Relaxed structures: P21/c Ba3P14(10-1) on P-4m2 Ga2AsP(112) [zincblende (110)]

1 cell of Ba3P14(10-1) on 3 of Ga2AsP(112), with [101] along [20-1]; the film is strained by +4.4% and −3.9% in the plane and −0.2% along its normal. The learned potential PET-MAD placed the film on the substrate, for up to three pairs of terminations. DFT then relaxed up to 6 Å on each side of the interface, with the rest of the substrate held and the rest of the film rigid, and the same atoms of each slab alone.

The interface (36 As, 18 Ba, 72 Ga and 120 P atoms), relaxed in r2SCAN+rVV10:
246
Lattice="5.5327 7.8446 0 -11.0655 7.8446 0 0 0 60.48" pbc="T T F"
As -8.109 5.832 7.787
As -2.576 5.832 7.787
As 2.957 5.832 7.787
P -8.148 9.689 7.908
P -2.615 9.689 7.908
P 2.917 9.689 7.908
Ga -3.711 3.817 8.463
Ga 1.821 3.817 8.463
Ga -9.33 7.78 8.499
Ga -3.797 7.78 8.499
Ga 1.735 7.78 8.499
Ga -3.711 11.661 8.463
Ga -1.369 1.84 9.928
Ga -6.902 9.684 9.928
Ga -1.369 9.684 9.928
As -0.007 3.853 10.018
Ga -6.939 5.849 9.964
Ga -1.406 5.849 9.964
Ga 4.126 5.849 9.964
As -5.54 11.698 10.018
As -0.007 11.697 10.018
P -5.535 7.756 10.057
P -0.003 7.756 10.057
P -5.535 15.601 10.057
Ga -4.145 3.877 12.024
Ga 1.387 3.877 12.024
P -2.746 5.8 11.964
P 2.787 5.8 11.964
Ga -9.654 7.736 11.978
Ga -4.122 7.736 11.978
Ga 1.411 7.736 11.978
As -8.27 9.735 11.972
As -2.737 9.735 11.972
As 2.796 9.735 11.972
Ga -4.145 11.722 12.024
P -2.746 13.644 11.964
P 0 3.842 13.943
Ga -6.916 5.769 13.909
Ga -1.383 5.769 13.909
As -5.533 7.764 13.943
As 0 7.764 13.943
P -5.533 11.687 13.943
P 0 11.687 13.943
Ga -6.916 13.613 13.909
As -5.533 15.609 13.943
Ga -1.383 1.915 13.977
Ga -6.916 9.76 13.977
Ga -1.383 9.76 13.977
Ga -4.15 3.817 15.87
Ga 1.383 3.817 15.87
As -2.766 5.813 15.904
As 2.766 5.813 15.904
Ga -9.682 7.809 15.938
Ga -4.15 7.809 15.938
Ga 1.383 7.809 15.938
P -8.299 9.735 15.904
P -2.766 9.735 15.904
P 2.766 9.735 15.904
Ga -4.15 11.662 15.87
As -2.766 13.658 15.904
Ga -1.383 1.866 17.831
Ga -6.916 9.711 17.831
Ga -1.383 9.711 17.831
As 0 3.862 17.865
Ga -6.916 5.858 17.9
Ga -1.383 5.858 17.9
P -5.533 7.784 17.865
P 0 7.784 17.865
As -5.533 11.707 17.865
As 0 11.707 17.865
Ga -6.916 13.702 17.9
P -5.533 15.629 17.865
P -2.766 5.833 19.826
P 2.766 5.833 19.826
Ga -9.682 7.76 19.792
Ga -4.15 7.76 19.792
Ga 1.383 7.76 19.792
As -8.299 9.755 19.826
As -2.766 9.755 19.826
As 2.766 9.755 19.826
P -2.766 13.678 19.826
Ga -4.15 3.907 19.861
Ga 1.383 3.907 19.861
Ga -4.15 11.751 19.861
Ga -1.383 1.956 21.822
P 0 3.882 21.788
Ga -6.916 5.809 21.753
Ga -1.383 5.809 21.753
As -5.533 7.804 21.788
As 0 7.804 21.788
Ga -6.916 9.8 21.822
Ga -1.383 9.8 21.822
P -5.533 11.727 21.788
P 0 11.727 21.788
Ga -6.916 13.653 21.753
As -5.533 15.649 21.788
Ga -4.15 3.858 23.714
Ga 1.383 3.858 23.714
As -2.766 5.853 23.749
As 2.766 5.853 23.749
P -8.299 9.776 23.749
P -2.766 9.776 23.749
P 2.766 9.776 23.749
Ga -4.15 11.702 23.714
As -2.766 13.698 23.749
Ga -9.682 7.849 23.783
Ga -4.15 7.849 23.783
Ga 1.383 7.849 23.783
Ga -1.357 1.874 25.641
As 0.016 3.891 25.722
Ga -6.92 5.88 25.744
Ga -1.336 5.916 25.705
P -5.534 7.802 25.72
P 0.025 7.844 25.73
Ga -6.922 9.726 25.659
Ga -1.406 9.736 25.698
As -5.526 11.713 25.725
As 0.013 11.725 25.703
Ga -6.901 13.722 25.721
P -5.517 15.651 25.725
Ga -3.935 3.916 27.555
P -2.713 5.904 27.644
P 2.737 5.887 27.635
P -2.857 13.697 27.621
Ga -9.749 7.763 27.732
Ga -4.192 7.786 27.689
As -2.76 9.748 27.723
As 2.825 9.701 27.66
As -8.346 9.764 27.657
Ga 1.381 3.946 27.759
Ga 1.294 7.784 27.762
Ga -4.172 11.74 27.765
Ga -0.992 5.834 29.235
Ga -6.532 9.852 29.209
Ga -6.618 13.677 29.205
Ga -0.93 1.966 29.268
P -5.431 3.887 29.291
Ga -6.874 5.766 29.392
Ga -1.198 9.738 29.622
P 0.184 3.918 29.812
As -5.501 7.763 29.775
P -5.423 11.787 29.806
As -10.898 7.77 29.957
As 0.215 7.772 29.975
P -4.764 4.262 31.319
P -2.464 10.516 31.539
P -1.384 12.485 31.55
Ba -3.788 7.26 32.438
P -1.238 3.847 33.344
P -7.261 5.515 33.45
P -0.832 6.05 33.37
P -1.651 9.739 33.476
P 0.399 10.229 33.898
Ba -9.118 8.335 33.968
P -6.594 10.153 34.443
P -2.559 5.231 34.626
P 0.811 6.355 34.721
P -1.084 11.579 34.664
P 0.167 3.063 34.756
P -5.548 8.294 34.945
Ba -4.034 11.959 35.509
Ba -2.646 2.133 36
P 0.337 4.768 36.143
P -6.952 7.078 36.114
P -4.165 8.932 36.484
P -7.272 10.579 36.468
P -1.806 5.135 36.634
P 3.81 6.555 36.552
Ba -0.911 8.283 36.729
P -10.882 7.794 36.81
P -7.461 8.62 37.529
P -5.59 9.864 37.841
P 0.177 11.177 37.759
P -5.533 13.671 37.84
P 2.44 7.438 37.998
P -1.969 11.54 38.115
P -0.334 1.456 38.262
Ba -4.596 6.457 38.579
Ba 2.27 4.421 39.072
P -2.629 9.864 39.37
P 3.87 8.083 39.517
P -7.4 5.285 39.622
P 0.749 10.759 39.797
P -1.144 4.18 39.854
P -6.116 14.026 39.882
P -0.622 6.38 40.086
Ba -9.145 8.161 40.444
P -1.055 9.938 40.818
P -6.629 10.139 41.014
P -0.539 12.144 41.04
P -2.423 5.561 41.106
P 0.175 3.188 41.269
P -5.555 8.236 41.38
P 0.955 6.455 41.53
Ba -3.951 11.893 41.827
Ba -2.633 2.018 42.327
P -6.895 7.038 42.638
P 0.287 4.773 42.778
P -4.125 8.869 42.901
P -7.241 10.536 43.044
P -1.863 5.138 43.143
P 3.85 6.559 43.118
P -10.867 7.825 43.354
Ba -0.824 8.174 43.709
P -7.405 8.559 44.062
P -5.503 9.799 44.298
P 0.212 11.213 44.284
P -5.469 13.687 44.372
P 2.469 7.478 44.52
P -1.941 11.581 44.637
P -0.306 1.497 44.784
Ba -4.567 6.498 45.102
Ba 2.298 4.462 45.594
P -2.6 9.904 45.892
P 3.898 8.124 46.039
P -7.372 5.325 46.144
P 0.777 10.799 46.319
P -1.115 4.22 46.376
P -6.09 14.073 46.415
P -0.668 6.421 46.58
Ba -9.158 8.264 47.026
P -1.033 9.989 47.335
P -6.536 10.147 47.422
P -6.047 4.347 47.586
P -2.429 5.547 47.678
P 0.239 3.252 47.765
P -5.547 8.219 47.934
P 0.963 6.552 47.983
Ba -4.043 12.004 48.316
Ba -2.541 1.995 48.778
P 0.359 4.843 49.242
P -6.995 7.162 49.185
P -4.13 8.943 49.444
P -7.143 10.639 49.416
P 3.687 6.739 49.615
P -1.78 5.12 49.7
P 0.041 0.172 49.96
Ba -1.004 8.115 49.974
P -7.423 8.735 50.582
P -5.509 9.87 50.808
P -5.66 13.863 50.926
P 2.268 7.56 51.069
P -0.502 1.636 51.426
Ba 2.465 4.324 51.743
P 3.689 8.223 52.625
P -6.254 14.211 52.953

The strained slab of P21/c Ba3P14(10-1) alone (18 Ba and 84 P atoms), relaxed in r2SCAN+rVV10:
102
Lattice="5.5327 7.8446 0 -11.0655 7.8446 0 0 0 35.84" pbc="T T F"
P -0.242 11.272 7.039
P -2.357 11.711 7.356
Ba -4.673 6.301 8.277
P -3.09 10.021 8.551
P -2.222 13.257 8.925
P 0.286 10.813 9.067
P -1.44 4.152 9.153
P -0.974 6.335 9.398
Ba -9.324 8.315 10.017
P -1.537 9.988 10.02
P -6.774 10.052 10.284
P -0.958 12.229 10.382
P -0.119 3.13 10.506
P -2.704 5.452 10.56
P 0.66 6.398 10.788
P -5.801 8.144 10.79
Ba -4.103 11.801 11.209
Ba 2.564 9.903 11.655
P 0.112 4.688 12.038
P -7.221 7.012 12.043
P -4.373 8.792 12.294
P -7.42 10.547 12.298
P 3.586 6.477 12.385
P -2.04 5.004 12.547
P -5.59 15.565 12.665
Ba -1.134 8.088 12.903
P -7.68 8.617 13.407
P -5.755 9.789 13.643
P -0.052 11.115 13.577
P -5.753 13.582 13.661
P 2.207 7.37 13.823
P -2.203 11.473 13.94
P -0.568 1.389 14.086
Ba -4.83 6.39 14.404
Ba 2.036 4.354 14.897
P -2.863 9.796 15.194
P 3.636 8.016 15.342
P -2.101 13.062 15.447
P 0.515 10.691 15.621
P -1.378 4.112 15.679
P -6.35 13.959 15.706
P -0.855 6.312 15.91
Ba -9.379 8.093 16.268
P -1.289 9.871 16.643
P -6.863 10.072 16.838
P -2.657 5.494 16.931
P -0.772 12.076 16.864
P -0.059 3.12 17.094
P -5.789 8.169 17.205
P 0.722 6.387 17.355
Ba -4.185 11.826 17.651
Ba 2.666 9.795 18.152
P -7.128 6.971 18.462
P 0.054 4.705 18.603
P -4.358 8.802 18.726
P 3.616 6.492 18.942
P -7.474 10.469 18.869
P -2.097 5.071 18.967
P -5.568 15.602 19.179
Ba -1.057 8.107 19.533
P -7.639 8.491 19.887
P -5.737 9.731 20.123
P -0.022 11.145 20.109
P -5.703 13.619 20.197
P 2.235 7.411 20.345
P -2.174 11.513 20.462
P -0.54 1.429 20.608
Ba -4.801 6.43 20.926
Ba 2.064 4.394 21.419
P -2.834 9.837 21.716
P 3.665 8.056 21.864
P -2.073 13.102 21.969
P 0.543 10.732 22.144
P -1.349 4.153 22.201
P -6.324 14.006 22.24
P -0.902 6.354 22.405
Ba -9.391 8.197 22.85
P -1.266 9.922 23.159
P -6.769 10.08 23.246
P -0.748 12.124 23.411
P -2.662 5.48 23.503
P 0.005 3.185 23.589
P 0.729 6.485 23.807
P -5.781 8.152 23.758
Ba -4.277 11.936 24.141
Ba 2.758 9.772 24.602
P -7.229 7.095 25.01
P 0.126 4.775 25.067
P -7.377 10.572 25.241
P -4.364 8.875 25.268
P 3.453 6.671 25.439
P -2.014 5.052 25.524
P 5.34 7.949 25.785
Ba -1.238 8.047 25.799
P -7.656 8.668 26.407
P -5.743 9.803 26.633
P -5.893 13.796 26.751
P 2.034 7.493 26.894
P -0.736 1.569 27.25
Ba 2.231 4.256 27.567
P 3.455 8.155 28.45
P -6.488 14.144 28.778
